Relaxed structures from a DFT study of these cases:
- W in place of one Co atom 0.1 Å below the Co/Si-terminated CoSi(100) surface
- W in place of one Co atom 0.9 Å below the Co/Si-terminated CoSi(100) surface
- W in place of one Co atom 3.0 Å below the Co/Si-terminated CoSi(100) surface
- W in place of one Co atom 4.3 Å below the Co/Si-terminated CoSi(100) surface

They can include metastable forms, forms that only their symmetry keeps from distorting, and reference structures, such as a clean host or a free molecule. Many lattices were held, and may come from another functional. Learned potentials proposed many of the starting structures, and made any amorphous part.

A slab (39 Co, 40 Si and 1 W atoms), relaxed in rev-vdW-DF2 with the first 24 atoms held:
80
Lattice="8.833 0 0 0 8.833 0 0 0 23.3" pbc="T T F"
Co 3.776 1.568 5.5
Co 8.193 1.568 5.5
Co 3.776 5.985 5.5
Co 8.193 5.985 5.5
Si 2.903 3.722 5.555
Si 7.319 3.722 5.555
Si 2.903 8.139 5.555
Si 7.319 8.139 5.555
Si 1.514 1.514 6.374
Si 5.93 1.514 6.374
Co 0.64 3.776 6.428
Co 5.056 3.776 6.428
Si 1.514 5.93 6.374
Si 5.93 5.93 6.374
Co 0.64 8.193 6.428
Co 5.056 8.193 6.428
Co 2.848 2.848 7.708
Co 7.265 2.848 7.708
Co 2.848 7.265 7.708
Co 7.265 7.265 7.708
Si 3.722 0.695 7.763
Si 8.139 0.695 7.763
Si 3.722 5.111 7.763
Si 8.139 5.111 7.763
Co 1.576 0.633 8.634
Co 5.993 0.632 8.631
Si 0.689 2.895 8.569
Si 5.104 2.893 8.566
Co 1.575 5.046 8.636
Co 5.993 5.047 8.631
Si 0.689 7.309 8.565
Si 5.103 7.308 8.564
Co 3.777 1.556 9.919
Co 8.195 1.558 9.921
Co 3.776 5.968 9.922
Co 8.197 5.97 9.92
Si 2.9 3.708 9.978
Si 7.324 3.71 9.977
Si 2.901 8.123 9.97
Si 7.321 8.126 9.967
Si 1.51 1.509 10.791
Si 5.933 1.506 10.782
Co 5.058 3.758 10.834
Si 1.511 5.914 10.794
Si 5.929 5.917 10.782
Co 0.642 8.179 10.827
Co 5.057 8.174 10.827
Co 0.645 3.758 10.854
Co 2.831 2.842 12.133
Co 7.263 2.843 12.134
Co 2.836 7.251 12.118
Co 7.253 7.255 12.11
Si 3.72 0.674 12.177
Si 8.147 0.68 12.181
Si 3.717 5.09 12.195
Si 8.142 5.092 12.186
Co 5.991 0.64 12.987
Co 1.578 0.65 13.011
Si 5.109 2.889 12.993
Co 5.993 5.058 13.005
Si 0.692 7.322 12.996
Si 5.113 7.313 12.993
Si 0.702 2.915 13.088
Co 1.563 5.078 13.062
Co 8.13 1.517 14.301
Co 3.74 1.55 14.291
Co 3.755 6.002 14.3
Co 8.148 6.001 14.291
Si 2.915 3.722 14.483
Si 7.274 3.711 14.514
Si 7.295 8.14 14.502
Si 2.9 8.157 14.53
Co 5.091 3.779 15.12
Co 0.658 8.209 15.095
Co 5.105 8.203 15.113
Si 1.502 1.492 15.207
Si 5.888 1.579 15.157
Si 5.907 5.995 15.162
Si 1.525 6.112 15.217
W 0.663 3.816 15.495

A slab (39 Co, 40 Si and 1 W atoms), relaxed in rev-vdW-DF2 with the first 24 atoms held:
80
Lattice="8.833 0 0 0 8.833 0 0 0 23.3" pbc="T T F"
Co 3.776 1.568 5.5
Co 8.193 1.568 5.5
Co 3.776 5.985 5.5
Co 8.193 5.985 5.5
Si 2.903 3.722 5.555
Si 7.319 3.722 5.555
Si 2.903 8.139 5.555
Si 7.319 8.139 5.555
Si 1.514 1.514 6.374
Si 5.93 1.514 6.374
Co 0.64 3.776 6.428
Co 5.056 3.776 6.428
Si 1.514 5.93 6.374
Si 5.93 5.93 6.374
Co 0.64 8.193 6.428
Co 5.056 8.193 6.428
Co 2.848 2.848 7.708
Co 7.265 2.848 7.708
Co 2.848 7.265 7.708
Co 7.265 7.265 7.708
Si 3.722 0.695 7.763
Si 8.139 0.695 7.763
Si 3.722 5.111 7.763
Si 8.139 5.111 7.763
Co 1.574 0.629 8.634
Co 5.993 0.634 8.633
Si 0.689 2.892 8.567
Si 5.104 2.894 8.568
Co 1.575 5.047 8.629
Co 5.995 5.048 8.631
Si 0.688 7.309 8.565
Si 5.104 7.311 8.564
Co 3.778 1.554 9.924
Co 8.198 1.552 9.919
Co 3.777 5.97 9.917
Co 8.199 5.971 9.92
Si 2.904 3.709 9.971
Si 7.323 3.705 9.973
Si 2.902 8.128 9.973
Si 7.321 8.127 9.97
Si 1.517 1.492 10.796
Si 5.927 1.509 10.79
Co 0.646 3.751 10.841
Co 5.059 3.772 10.827
Si 1.516 5.913 10.783
Si 5.927 5.925 10.781
Co 0.639 8.178 10.849
Co 5.054 8.188 10.82
Co 2.82 2.84 12.119
Co 7.273 2.825 12.121
Co 2.827 7.254 12.108
Co 7.25 7.251 12.111
Si 3.714 0.674 12.214
Si 8.134 0.664 12.199
Si 3.72 5.1 12.202
Si 8.138 5.074 12.181
Co 1.57 0.592 13.048
Co 5.985 0.671 13.027
Si 0.729 2.844 13.028
Si 5.13 2.927 12.984
Co 1.554 5.052 13.006
Co 6.002 5.078 13.013
Si 0.682 7.271 13.001
Si 5.107 7.335 12.971
Co 8.133 1.536 14.335
Co 8.117 5.94 14.301
Co 3.766 6.063 14.305
W 3.63 1.664 14.542
Si 7.358 3.722 14.534
Si 7.226 8.104 14.514
Si 2.921 4.033 14.643
Si 2.76 8.064 14.745
Co 0.749 3.623 15.133
Co 5.155 3.828 15.1
Co 0.534 8.042 15.142
Co 5.018 8.26 15.064
Si 1.405 5.931 15.225
Si 5.901 6.042 15.189
Si 6.012 1.613 15.254
Si 1.283 1.312 15.372

A slab (39 Co, 40 Si and 1 W atoms), relaxed in rev-vdW-DF2 with the first 24 atoms held:
80
Lattice="8.833 0 0 0 8.833 0 0 0 23.3" pbc="T T F"
Co 3.776 1.568 5.5
Co 8.193 1.568 5.5
Co 3.776 5.985 5.5
Co 8.193 5.985 5.5
Si 2.903 3.722 5.555
Si 7.319 3.722 5.555
Si 2.903 8.139 5.555
Si 7.319 8.139 5.555
Si 1.514 1.514 6.374
Si 5.93 1.514 6.374
Co 0.64 3.776 6.428
Co 5.056 3.776 6.428
Si 1.514 5.93 6.374
Si 5.93 5.93 6.374
Co 0.64 8.193 6.428
Co 5.056 8.193 6.428
Co 2.848 2.848 7.708
Co 7.265 2.848 7.708
Co 2.848 7.265 7.708
Co 7.265 7.265 7.708
Si 3.722 0.695 7.763
Si 8.139 0.695 7.763
Si 3.722 5.111 7.763
Si 8.139 5.111 7.763
Co 1.579 0.626 8.638
Co 5.986 0.644 8.622
Si 0.691 2.893 8.56
Si 5.104 2.888 8.566
Co 1.574 5.039 8.643
Co 5.99 5.035 8.627
Si 0.692 7.305 8.563
Si 5.101 7.311 8.57
Co 3.788 1.546 9.924
Co 8.216 1.57 9.917
Co 3.764 5.96 9.925
Co 8.243 5.959 9.933
Si 7.342 8.154 9.91
Si 2.911 3.698 9.984
Si 7.33 3.706 9.988
Si 2.897 8.114 9.983
Si 1.539 1.501 10.794
Si 5.952 1.496 10.799
Co 0.677 3.725 10.842
Si 1.521 5.901 10.825
Si 5.876 5.859 10.761
Co 0.654 8.189 10.832
Co 5.057 3.731 10.851
Co 5.032 8.215 10.858
Co 2.859 2.831 12.148
Co 2.843 7.235 12.148
Si 3.728 0.683 12.217
Si 8.208 0.743 12.234
Co 7.264 2.829 12.161
Si 3.738 5.074 12.236
W 7.233 7.226 12.185
Si 8.203 4.965 12.25
Si 5.115 2.88 13.04
Co 6.009 0.63 13.058
Co 1.612 0.664 13.057
Si 0.727 2.882 13.056
Co 1.609 5.035 13.08
Co 6.009 5.029 13.096
Si 0.777 7.324 13.074
Si 4.963 7.334 13.091
Co 3.749 1.563 14.351
Co 8.155 1.576 14.379
Co 3.704 5.953 14.393
Co 8.169 5.967 14.36
Si 2.908 3.714 14.602
Si 7.317 3.73 14.641
Si 2.9 8.16 14.616
Si 7.305 8.18 14.738
Si 1.494 1.587 15.222
Si 5.897 1.575 15.232
Co 0.694 3.787 15.167
Co 5.102 3.771 15.167
Si 1.474 5.997 15.246
Si 5.89 6.009 15.21
Co 0.698 8.212 15.177
Co 5.08 8.207 15.21

A slab (39 Co, 40 Si and 1 W atoms), relaxed in rev-vdW-DF2 with the first 24 atoms held:
80
Lattice="8.833 0 0 0 8.833 0 0 0 23.3" pbc="T T F"
Co 3.776 1.568 5.5
Co 8.193 1.568 5.5
Co 3.776 5.985 5.5
Co 8.193 5.985 5.5
Si 2.903 3.722 5.555
Si 7.319 3.722 5.555
Si 2.903 8.139 5.555
Si 7.319 8.139 5.555
Si 1.514 1.514 6.374
Si 5.93 1.514 6.374
Co 0.64 3.776 6.428
Co 5.056 3.776 6.428
Si 1.514 5.93 6.374
Si 5.93 5.93 6.374
Co 0.64 8.193 6.428
Co 5.056 8.193 6.428
Co 2.848 2.848 7.708
Co 7.265 2.848 7.708
Co 2.848 7.265 7.708
Co 7.265 7.265 7.708
Si 3.722 0.695 7.763
Si 8.139 0.695 7.763
Si 3.722 5.111 7.763
Si 8.139 5.111 7.763
Si 5.106 7.292 8.529
Co 1.557 0.648 8.623
Si 0.699 2.908 8.573
Si 5.108 2.913 8.572
Co 5.997 5.036 8.635
Co 1.588 5.053 8.642
Si 0.685 7.305 8.564
Co 6.01 0.662 8.653
Co 3.776 1.597 9.891
Co 8.222 1.587 9.925
Co 3.76 5.969 9.935
Co 8.214 5.96 9.938
Si 2.903 3.728 10.014
Si 7.339 3.724 9.99
Si 2.802 8.112 9.96
Si 7.383 8.124 9.974
Si 1.52 1.524 10.815
Si 5.978 1.624 10.794
Si 1.505 5.922 10.819
Si 5.972 5.861 10.813
Co 0.649 3.774 10.869
Co 5.065 3.773 10.888
Co 0.643 8.198 10.862
W 5.028 8.221 10.919
Si 8.14 0.692 12.228
Co 2.831 2.871 12.183
Co 7.279 2.87 12.183
Si 8.157 5.098 12.248
Co 2.811 7.21 12.178
Co 7.256 7.243 12.206
Si 3.656 0.746 12.323
Si 3.744 5.102 12.262
Co 1.54 0.671 13.085
Co 6.037 0.653 13.112
Si 0.688 2.916 13.056
Si 5.117 2.901 13.072
Co 1.579 5.084 13.085
Co 6.014 5.06 13.105
Si 0.68 7.336 13.057
Si 5.127 7.282 13.182
Co 3.712 1.589 14.416
Co 8.131 1.592 14.375
Co 3.713 5.973 14.412
Co 8.139 6.001 14.365
Si 2.884 3.749 14.606
Si 7.299 3.748 14.617
Si 2.887 8.167 14.612
Si 7.303 8.17 14.639
Si 1.45 1.606 15.244
Co 0.666 3.81 15.168
Co 5.082 3.792 15.19
Si 1.456 6.025 15.237
Co 0.675 8.223 15.179
Co 5.085 8.222 15.231
Si 5.88 1.608 15.267
Si 5.889 5.997 15.29
